Relaxed structures: C2/m NbSb2(10-1) on Fd-3m ScNi2(100)

4 cells of NbSb2(10-1) on 6 of ScNi2(100), with [101] along [011]; the film is strained by +2.3% and −0.9% in the plane and −0.2% along its normal. The learned potential PET-MAD placed the film on the substrate, for up to three pairs of terminations. DFT then relaxed up to 6 Å on each side of the interface, with the rest of the substrate held and the rest of the film rigid, and the same atoms of each slab alone.

The interface (24 Nb, 84 Ni, 48 Sb and 42 Sc atoms), relaxed in r2SCAN+rVV10:
198
Lattice="9.67 0 0 0 14.505 0 0 0 36" pbc="T T F"
Ni -0.001 3.244 6.565
Ni 4.834 3.244 6.565
Ni -0.001 8.079 6.565
Ni 4.834 8.079 6.565
Ni -0.001 12.914 6.565
Ni 4.834 12.914 6.565
Sc 2.417 2.343 7.021
Sc 7.252 2.343 7.021
Sc 2.417 7.178 7.021
Sc 7.252 7.178 7.021
Sc 2.417 12.013 7.021
Sc 7.252 12.013 7.021
Ni 1.175 0.001 7.878
Ni 3.652 0 7.879
Ni 6.01 0.001 7.878
Ni 8.487 0 7.879
Ni 1.175 4.836 7.878
Ni 3.652 4.835 7.879
Ni 6.01 4.836 7.878
Ni 8.487 4.835 7.879
Ni 1.175 9.671 7.878
Ni 3.652 9.67 7.879
Ni 6.01 9.671 7.878
Ni 8.487 9.67 7.879
Sc 4.834 2.349 8.778
Sc 9.669 2.349 8.778
Sc 4.834 7.184 8.778
Sc 9.669 7.184 8.778
Sc 4.834 12.019 8.778
Sc 9.669 12.019 8.778
Ni 2.415 1.216 9.542
Ni 7.25 1.216 9.542
Ni 2.415 3.637 9.545
Ni 7.25 3.637 9.545
Ni 2.415 6.051 9.542
Ni 7.25 6.051 9.542
Ni 2.415 8.472 9.545
Ni 7.25 8.472 9.545
Ni 2.415 10.886 9.542
Ni 7.25 10.886 9.542
Ni 2.415 13.307 9.545
Ni 7.25 13.307 9.545
Sc 0 4.809 10.422
Sc 4.835 4.809 10.422
Sc 0 9.644 10.422
Sc 4.835 9.644 10.422
Sc 0 14.479 10.422
Sc 4.835 14.479 10.422
Ni 1.214 2.417 11.271
Ni 3.617 2.417 11.267
Ni 6.049 2.417 11.271
Ni 8.451 2.417 11.267
Ni 1.214 7.252 11.271
Ni 3.617 7.252 11.267
Ni 6.049 7.252 11.271
Ni 8.451 7.252 11.267
Ni 1.214 12.087 11.271
Ni 3.617 12.087 11.267
Ni 6.049 12.087 11.271
Ni 8.451 12.087 11.267
Sc 2.418 0 12.11
Sc 7.253 0 12.11
Sc 2.418 4.835 12.11
Sc 7.253 4.835 12.11
Sc 2.418 9.67 12.11
Sc 7.253 9.67 12.11
Ni 0.041 3.627 12.93
Ni 0.042 6.046 12.925
Ni 0.02 10.864 12.941
Ni 0.021 13.315 12.947
Ni 0.033 1.213 12.954
Ni 4.803 1.204 12.982
Ni 4.799 3.625 12.97
Ni 4.797 6.045 12.963
Ni 0.031 8.461 12.957
Ni 4.803 8.467 12.987
Ni 4.822 10.871 12.986
Ni 4.824 13.305 12.992
Sc 2.512 2.401 13.839
Sc 7.16 2.391 13.811
Sc 2.512 7.271 13.837
Sc 7.159 7.282 13.81
Sc 2.545 12.088 13.842
Sc 7.178 12.089 13.804
Ni 8.472 4.838 14.539
Ni 8.422 0.035 14.598
Ni 6.05 4.84 14.576
Ni 8.421 9.642 14.597
Ni 1.257 0.013 14.702
Ni 5.993 0.036 14.7
Ni 1.244 4.837 14.684
Ni 3.629 4.838 14.72
Ni 5.993 9.641 14.698
Ni 1.256 9.662 14.701
Ni 3.629 9.689 14.755
Ni 3.63 14.489 14.755
Sc 0.008 2.471 15.341
Sc 0.007 7.202 15.337
Sc 0.082 12.088 15.263
Sc 4.849 12.09 15.65
Sc 4.823 2.567 15.726
Sc 4.82 7.114 15.725
Ni 7.322 3.627 16.166
Ni 7.322 6.049 16.168
Ni 7.228 10.889 16.256
Ni 7.232 13.292 16.257
Ni 7.232 1.223 16.382
Ni 2.492 1.258 16.449
Ni 2.414 3.601 16.412
Ni 2.413 6.08 16.411
Ni 2.49 8.421 16.447
Ni 7.231 8.453 16.379
Ni 2.478 10.888 16.537
Ni 2.477 13.295 16.54
Sc 0.006 0.067 16.982
Sc 0.007 9.605 16.982
Sc 9.545 4.839 17.072
Ni 8.898 12.088 17.532
Sc 4.69 9.758 17.567
Sc 4.691 14.426 17.565
Ni 8.656 2.433 17.868
Ni 8.659 7.243 17.865
Sb 6.239 3.03 18.323
Sc 3.689 4.841 18.321
Sb 6.238 6.66 18.323
Ni 3.81 2.192 18.411
Ni 3.806 7.486 18.408
Sb 1.365 2.807 18.65
Ni 3.816 12.094 18.581
Sb 1.364 6.872 18.653
Sb 7.404 10.203 18.669
Sb 7.404 13.986 18.669
Sb 1.76 10.472 19.023
Sb 1.766 13.729 19.027
Nb 9.306 1.114 20.011
Nb 9.312 4.839 19.971
Nb 9.304 8.568 20.008
Nb 9.274 12.099 19.97
Nb 6.226 1.241 20.515
Nb 6.305 4.843 20.516
Nb 6.225 8.446 20.516
Nb 6.189 12.095 20.483
Sb 4.045 10.271 20.83
Sb 4.048 13.921 20.835
Sb 4.031 3.062 20.873
Sb 4.032 6.625 20.872
Sb 8.082 2.994 21.783
Sb 8.082 6.69 21.782
Sb 8.018 10.323 21.873
Sb 8.016 13.868 21.875
Sb 1.175 1.214 22.427
Sb 1.161 4.843 22.397
Sb 1.174 8.473 22.426
Sb 1.143 12.097 22.442
Sb 5.188 4.845 23.147
Sb 5.186 12.096 23.143
Sb 5.179 1.238 23.156
Sb 5.178 8.453 23.156
Nb 3.033 3.037 23.684
Nb 3.033 6.654 23.683
Nb 3.04 10.29 23.67
Nb 3.041 13.905 23.672
Nb 9.562 3.028 24.369
Nb 9.562 6.655 24.369
Nb 9.562 10.281 24.369
Nb 9.562 13.907 24.369
Sb 7.433 1.215 24.937
Sb 7.433 4.841 24.937
Sb 7.433 8.467 24.937
Sb 7.433 12.093 24.937
Sb 1.732 1.221 25.642
Sb 1.732 4.847 25.642
Sb 1.732 8.473 25.642
Sb 1.732 12.1 25.642
Sb 4.52 3.038 26.255
Sb 4.52 6.664 26.255
Sb 4.52 10.29 26.255
Sb 4.52 13.917 26.255
Sb 8.585 3.031 27.261
Sb 8.585 6.657 27.261
Sb 8.585 10.284 27.261
Sb 8.585 13.91 27.261
Nb 6.313 1.221 27.557
Nb 6.313 4.848 27.557
Nb 6.313 8.474 27.557
Nb 6.313 12.1 27.557
Nb 3.221 1.225 28.082
Nb 3.221 4.851 28.082
Nb 3.221 8.478 28.082
Nb 3.221 12.104 28.082
Sb 1.239 3.038 29.001
Sb 1.239 6.664 29.001
Sb 1.239 10.29 29.001
Sb 1.239 13.916 29.001
Sb 5.085 3.036 29.497
Sb 5.085 6.662 29.497
Sb 5.085 10.289 29.497
Sb 5.085 13.915 29.497

The strained slab of C2/m NbSb2(10-1) alone (24 Nb and 48 Sb atoms), relaxed in r2SCAN+rVV10:
72
Lattice="9.67 0 0 0 14.505 0 0 0 24" pbc="T T F"
Sb 7.432 3.03 6.585
Sb 7.432 6.656 6.585
Sb 7.432 10.282 6.585
Sb 7.432 13.908 6.585
Sb 1.649 3.029 7.1
Sb 1.649 6.655 7.1
Sb 1.649 10.282 7.1
Sb 1.649 13.908 7.1
Nb 9.321 1.216 7.872
Nb 9.321 4.842 7.873
Nb 9.321 8.469 7.872
Nb 9.321 12.095 7.872
Nb 6.215 1.217 8.45
Nb 6.215 4.843 8.45
Nb 6.215 8.469 8.45
Nb 6.215 12.095 8.45
Sb 3.971 3.03 8.812
Sb 3.971 6.656 8.812
Sb 3.971 10.283 8.812
Sb 3.971 13.909 8.812
Sb 8.076 3.029 9.761
Sb 8.076 6.656 9.761
Sb 8.076 10.282 9.761
Sb 8.076 13.908 9.761
Sb 1.115 1.216 10.386
Sb 1.115 4.843 10.386
Sb 1.115 8.469 10.386
Sb 1.115 12.095 10.386
Sb 5.182 1.218 11.113
Sb 5.182 4.844 11.113
Sb 5.182 8.47 11.113
Sb 5.182 12.096 11.113
Nb 3.037 3.031 11.624
Nb 3.037 6.657 11.624
Nb 3.037 10.284 11.624
Nb 3.037 13.91 11.624
Nb 9.55 3.028 12.324
Nb 9.55 6.654 12.324
Nb 9.55 10.28 12.324
Nb 9.55 13.906 12.324
Sb 7.421 1.214 12.893
Sb 7.421 4.84 12.893
Sb 7.421 8.466 12.893
Sb 7.421 12.093 12.893
Sb 1.72 1.22 13.598
Sb 1.72 4.846 13.598
Sb 1.72 8.473 13.598
Sb 1.72 12.099 13.598
Sb 4.508 3.037 14.211
Sb 4.508 6.663 14.211
Sb 4.508 10.29 14.211
Sb 4.508 13.916 14.211
Sb 8.573 3.03 15.216
Sb 8.573 6.657 15.216
Sb 8.573 10.283 15.216
Sb 8.573 13.909 15.216
Nb 6.301 1.221 15.512
Nb 6.301 4.847 15.512
Nb 6.301 8.473 15.512
Nb 6.301 12.099 15.512
Nb 3.209 1.224 16.037
Nb 3.209 4.851 16.037
Nb 3.209 8.477 16.037
Nb 3.209 12.103 16.037
Sb 1.227 3.037 16.957
Sb 1.227 6.663 16.957
Sb 1.227 10.289 16.957
Sb 1.227 13.916 16.957
Sb 5.072 3.035 17.453
Sb 5.072 6.661 17.453
Sb 5.072 10.288 17.453
Sb 5.072 13.914 17.453

The interface (24 Nb, 84 Ni, 48 Sb and 42 Sc atoms), relaxed in r2SCAN+rVV10:
198
Lattice="9.67 0 0 0 14.505 0 0 0 36" pbc="T T F"
Ni 0.001 1.256 6.501
Ni 4.836 1.256 6.501
Ni 0 3.581 6.503
Ni 4.835 3.581 6.503
Ni 0.001 6.091 6.501
Ni 4.836 6.091 6.501
Ni 0 8.416 6.503
Ni 4.835 8.416 6.503
Ni 0.001 10.926 6.501
Ni 4.836 10.926 6.501
Ni 0 13.251 6.503
Ni 4.835 13.251 6.503
Sc 2.417 2.417 7.059
Sc 7.252 2.417 7.059
Sc 2.417 7.252 7.059
Sc 7.252 7.252 7.059
Sc 2.417 12.087 7.059
Sc 7.252 12.087 7.059
Ni 1.211 0.001 8.072
Ni 3.624 0 8.073
Ni 6.046 0.001 8.072
Ni 8.459 0 8.073
Ni 1.211 4.836 8.072
Ni 3.624 4.835 8.073
Ni 6.046 4.836 8.072
Ni 8.459 4.835 8.073
Ni 1.211 9.671 8.072
Ni 3.624 9.671 8.073
Ni 6.046 9.671 8.072
Ni 8.459 9.671 8.073
Sc 0.001 2.417 8.849
Sc 4.836 2.417 8.849
Sc 0.001 7.252 8.849
Sc 4.836 7.252 8.849
Sc 0.001 12.087 8.849
Sc 4.836 12.087 8.849
Ni 2.419 1.217 9.726
Ni 7.254 1.217 9.726
Ni 2.418 3.616 9.725
Ni 7.253 3.616 9.725
Ni 2.419 6.052 9.726
Ni 7.254 6.052 9.726
Ni 2.418 8.451 9.725
Ni 7.253 8.451 9.725
Ni 2.419 10.887 9.726
Ni 7.254 10.887 9.726
Ni 2.418 13.286 9.725
Ni 7.253 13.286 9.725
Sc 0.001 -0.001 10.559
Sc 4.836 -0.001 10.559
Sc 0.001 4.835 10.559
Sc 4.836 4.835 10.559
Sc 0.001 9.669 10.559
Sc 4.836 9.669 10.559
Ni 1.209 2.417 11.423
Ni 3.626 2.417 11.423
Ni 6.044 2.417 11.423
Ni 8.461 2.417 11.423
Ni 1.209 7.253 11.423
Ni 3.626 7.253 11.423
Ni 6.044 7.253 11.423
Ni 8.461 7.253 11.423
Ni 1.209 12.087 11.423
Ni 3.626 12.087 11.423
Ni 6.044 12.087 11.423
Ni 8.461 12.087 11.423
Sc 7.255 9.67 12.248
Sc 2.418 0.022 12.289
Sc 2.417 4.809 12.288
Sc 7.252 4.835 12.262
Sc 2.416 9.672 12.289
Sc 7.252 14.501 12.259
Ni 4.825 1.2 13.13
Ni 4.821 3.631 13.127
Ni 4.8 6.044 13.096
Ni 0.046 8.458 13.133
Ni 4.801 8.455 13.069
Ni 0.045 10.879 13.136
Ni 4.803 10.88 13.066
Ni 4.805 13.294 13.099
Ni 0.013 1.199 13.186
Ni 0.014 3.634 13.18
Ni 0.039 6.036 13.161
Ni 0.036 13.304 13.168
Sc 7.311 2.409 13.915
Sc 7.367 7.218 13.933
Sc 7.375 12.125 13.934
Sc 2.318 7.221 13.999
Sc 2.311 12.119 14.008
Sc 2.347 2.415 14.071
Ni 6.044 9.666 14.658
Ni 8.454 9.666 14.718
Ni 6.065 4.888 14.771
Ni 3.614 9.67 14.787
Ni 6.077 14.445 14.782
Ni 3.601 4.838 14.851
Ni 8.475 4.899 14.873
Ni 1.192 9.664 14.922
Ni 8.486 14.444 14.901
Ni 3.606 14.495 14.853
Ni 1.192 0.005 14.98
Ni 1.185 4.83 14.978
Sc 4.886 7.281 15.437
Sc 4.884 12.051 15.425
Sc 4.874 2.412 15.534
Sc 9.624 2.436 15.786
Sc 9.647 7.355 15.874
Sc 9.647 11.958 15.889
Ni 7.209 8.443 16.269
Ni 7.21 10.889 16.259
Ni 7.232 1.236 16.389
Ni 7.232 3.602 16.36
Ni 2.5 8.436 16.509
Ni 2.492 10.89 16.517
Ni 2.415 6.127 16.585
Ni 7.257 6.063 16.646
Ni 2.416 13.207 16.596
Ni 2.475 1.209 16.655
Ni 2.468 3.627 16.655
Ni 7.27 13.258 16.674
Sc 4.889 4.902 17.16
Sc 4.967 9.679 17.201
Sc 4.894 14.419 17.153
Sc 0.49 0.035 17.896
Sc 0.516 4.799 17.948
Sc 1.225 9.634 18.394
Sb 7.271 7.797 18.632
Sb 7.271 11.44 18.638
Sb 7.302 0.547 18.734
Sb 7.311 4.18 18.722
Sb 3.433 7.53 18.69
Sb 3.39 11.757 18.712
Sb 3.158 0.76 19.161
Sb 3.172 3.977 19.158
Nb 5.35 2.363 19.895
Nb 5.383 5.971 19.955
Nb 5.366 9.605 19.991
Nb 5.374 13.267 19.951
Nb 8.425 2.363 20.623
Nb 8.421 6.001 20.581
Nb 8.404 9.616 20.555
Nb 8.419 13.23 20.582
Sb 0.983 7.785 20.837
Sb 0.978 11.448 20.852
Sb 0.913 0.554 20.99
Sb 0.916 4.165 20.993
Sb 6.562 0.564 21.876
Sb 6.565 4.161 21.874
Sb 6.564 7.788 21.857
Sb 6.559 11.444 21.853
Sb 3.845 5.992 22.45
Sb 3.81 9.615 22.431
Sb 3.884 2.363 22.472
Sb 3.846 13.24 22.452
Sb 9.48 6.017 23.213
Sb 9.501 9.615 23.154
Sb 9.477 13.217 23.217
Sb 9.475 2.364 23.257
Nb 1.96 0.547 23.724
Nb 1.96 4.183 23.724
Nb 1.958 7.804 23.708
Nb 1.957 11.43 23.709
Nb 5.095 0.548 24.411
Nb 5.095 4.175 24.411
Nb 5.095 7.801 24.411
Nb 5.095 11.427 24.411
Sb 7.224 2.361 24.98
Sb 7.224 5.987 24.98
Sb 7.224 9.613 24.98
Sb 7.224 13.24 24.98
Sb 3.255 2.367 25.685
Sb 3.255 5.993 25.685
Sb 3.255 9.619 25.685
Sb 3.255 13.246 25.685
Sb 0.466 0.558 26.298
Sb 0.466 4.184 26.298
Sb 0.466 7.81 26.298
Sb 0.466 11.437 26.298
Sb 6.071 0.551 27.303
Sb 6.071 4.177 27.303
Sb 6.071 7.804 27.303
Sb 6.071 11.43 27.303
Nb 8.343 2.368 27.599
Nb 8.343 5.994 27.599
Nb 8.343 9.62 27.599
Nb 8.343 13.246 27.599
Nb 1.766 2.371 28.124
Nb 1.766 5.997 28.124
Nb 1.766 9.624 28.124
Nb 1.766 13.25 28.124
Sb 3.748 0.557 29.044
Sb 3.748 4.184 29.044
Sb 3.748 7.81 29.044
Sb 3.748 11.436 29.044
Sb 9.572 0.556 29.54
Sb 9.572 4.182 29.54
Sb 9.572 7.808 29.54
Sb 9.572 11.435 29.54

The interface (24 Nb, 84 Ni, 48 Sb and 42 Sc atoms), relaxed in r2SCAN+rVV10:
198
Lattice="9.67 0 0 0 14.505 0 0 0 36" pbc="T T F"
Sc 2.417 4.831 6.533
Sc 7.252 4.831 6.533
Sc 2.417 9.666 6.533
Sc 7.252 9.666 6.533
Sc 2.417 14.501 6.533
Sc 7.252 14.501 6.533
Ni 0.003 1.257 7.332
Ni 4.838 1.257 7.332
Ni 0.004 3.576 7.334
Ni 4.839 3.576 7.334
Ni 0.003 6.092 7.332
Ni 4.838 6.092 7.332
Ni 0.004 8.411 7.334
Ni 4.839 8.411 7.334
Ni 0.003 10.927 7.332
Ni 4.838 10.927 7.332
Ni 0.004 13.246 7.334
Ni 4.839 13.246 7.334
Sc 2.417 2.415 8.248
Sc 7.252 2.415 8.248
Sc 2.417 7.25 8.248
Sc 7.252 7.25 8.248
Sc 2.417 12.085 8.248
Sc 7.252 12.085 8.248
Ni 1.211 0 8.959
Ni 3.619 0 8.956
Ni 6.046 0 8.959
Ni 8.454 0 8.956
Ni 1.211 4.835 8.959
Ni 3.619 4.835 8.956
Ni 6.046 4.835 8.959
Ni 8.454 4.835 8.956
Ni 1.211 9.67 8.959
Ni 3.619 9.67 8.956
Ni 6.046 9.67 8.959
Ni 8.454 9.67 8.956
Sc 0 2.418 9.886
Sc 4.835 2.418 9.886
Sc 0 7.253 9.886
Sc 4.835 7.253 9.886
Sc 0 12.088 9.886
Sc 4.835 12.088 9.886
Ni 2.419 1.202 10.695
Ni 7.254 1.202 10.695
Ni 2.419 3.632 10.696
Ni 7.254 3.632 10.696
Ni 2.419 6.037 10.695
Ni 7.254 6.037 10.695
Ni 2.419 8.467 10.696
Ni 7.254 8.467 10.696
Ni 2.419 10.872 10.695
Ni 7.254 10.872 10.695
Ni 2.419 13.302 10.696
Ni 7.254 13.302 10.696
Sc 0 0.001 11.562
Sc 4.835 0.001 11.562
Sc 0 4.836 11.562
Sc 4.835 4.836 11.562
Sc 0 9.671 11.562
Sc 4.835 9.671 11.562
Ni 1.201 2.415 12.409
Ni 3.617 2.411 12.391
Ni 6.054 2.409 12.373
Ni 8.466 2.406 12.414
Ni 1.202 7.245 12.406
Ni 6.05 7.236 12.375
Ni 3.619 7.252 12.386
Ni 8.461 7.252 12.393
Ni 1.213 12.087 12.417
Ni 3.627 12.084 12.392
Ni 6.06 12.094 12.38
Ni 8.475 12.1 12.42
Sc 2.4 4.832 13.277
Sc 7.239 4.856 13.289
Sc 2.414 9.671 13.28
Sc 7.252 9.66 13.29
Sc 2.422 14.489 13.284
Sc 7.259 14.475 13.265
Ni 4.844 1.197 14.038
Ni 4.848 3.657 13.994
Ni 4.875 8.445 14.023
Ni 4.876 10.857 14.008
Ni 9.634 3.637 14.149
Ni 9.631 6.039 14.126
Ni 4.828 6.057 14.056
Ni 9.652 8.457 14.111
Ni 9.66 10.871 14.142
Ni 4.843 13.279 14.06
Ni 9.668 1.193 14.174
Ni 0.031 13.302 14.189
Sc 2.22 2.39 14.949
Sc 7.303 2.388 14.938
Sc 2.307 7.232 15.011
Sc 2.289 12.115 15.021
Sc 7.398 12.096 15.027
Sc 7.43 7.247 15.069
Ni 3.541 4.818 15.647
Ni 3.598 9.638 15.599
Ni 6.033 4.885 15.74
Ni 6.094 9.624 15.72
Ni 3.665 14.503 15.719
Ni 6.097 14.482 15.686
Ni 1.161 4.898 15.83
Ni 1.219 9.621 15.766
Ni 8.458 9.65 15.842
Ni 1.294 0.012 15.923
Ni 8.402 4.816 15.853
Ni 8.502 14.502 15.88
Sc 4.74 2.595 16.32
Sc 4.848 11.855 16.436
Sc 4.906 7.317 16.538
Sc 9.493 2.551 16.839
Sc 9.635 11.804 17.01
Sc 0.035 7.346 17.102
Ni 7.099 1.229 17.396
Ni 2.323 3.608 17.445
Ni 2.629 8.43 17.392
Ni 2.53 10.825 17.38
Ni 7.168 13.252 17.435
Ni 2.745 1.237 17.539
Ni 2.713 6.037 17.481
Ni 7.211 6.075 17.534
Ni 7.1 10.835 17.545
Ni 6.933 3.636 17.562
Ni 7.186 8.444 17.551
Ni 2.788 13.276 17.586
Sb 4.921 9.457 18.494
Sb 4.987 5.364 18.576
Sb 5.051 13.119 18.841
Sb 5.126 1.9 18.893
Sb 0.952 9.446 19.034
Sb 0.906 5.368 19.071
Sb 0.997 1.936 19.302
Sb 0.946 13.112 19.323
Nb 2.992 7.422 19.795
Nb 3.015 11.239 19.894
Nb 3.042 3.746 19.954
Nb 3.053 0.226 20.053
Nb 6.087 7.452 20.337
Nb 6.118 11.116 20.504
Nb 6.134 3.819 20.611
Nb 6.146 0.214 20.752
Sb 8.29 9.271 20.843
Sb 8.291 5.651 20.909
Sb 8.311 2.025 21.043
Sb 8.298 12.905 21.03
Sb 4.242 9.277 21.739
Sb 4.26 5.662 21.791
Sb 4.294 12.879 21.93
Sb 4.294 2.044 21.962
Sb 1.555 7.463 22.428
Sb 1.551 0.206 22.535
Sb 1.564 3.849 22.492
Sb 1.555 11.083 22.468
Sb 7.153 7.478 23.108
Sb 7.196 3.879 23.244
Sb 7.174 11.038 23.188
Sb 7.223 0.208 23.33
Nb 9.327 5.678 23.723
Nb 9.324 9.26 23.704
Nb 9.344 2.042 23.778
Nb 9.331 12.877 23.774
Nb 2.806 2.022 24.43
Nb 2.806 5.648 24.43
Nb 2.806 9.275 24.43
Nb 2.806 12.901 24.43
Sb 4.935 0.208 24.998
Sb 4.935 3.835 24.998
Sb 4.935 7.461 24.998
Sb 4.935 11.087 24.998
Sb 0.966 0.214 25.703
Sb 0.966 3.841 25.703
Sb 0.966 7.467 25.703
Sb 0.966 11.093 25.703
Sb 7.848 2.031 26.316
Sb 7.848 5.658 26.316
Sb 7.848 9.284 26.316
Sb 7.848 12.91 26.316
Sb 3.782 2.025 27.322
Sb 3.782 5.651 27.322
Sb 3.782 9.277 27.322
Sb 3.782 12.904 27.322
Nb 6.055 0.215 27.618
Nb 6.055 3.841 27.618
Nb 6.055 7.468 27.618
Nb 6.055 11.094 27.618
Nb 9.147 0.219 28.143
Nb 9.147 3.845 28.143
Nb 9.147 7.471 28.143
Nb 9.147 11.098 28.143
Sb 1.459 2.031 29.062
Sb 1.459 5.657 29.062
Sb 1.459 9.284 29.062
Sb 1.459 12.91 29.062
Sb 7.283 2.03 29.558
Sb 7.283 5.656 29.558
Sb 7.283 9.282 29.558
Sb 7.283 12.908 29.558
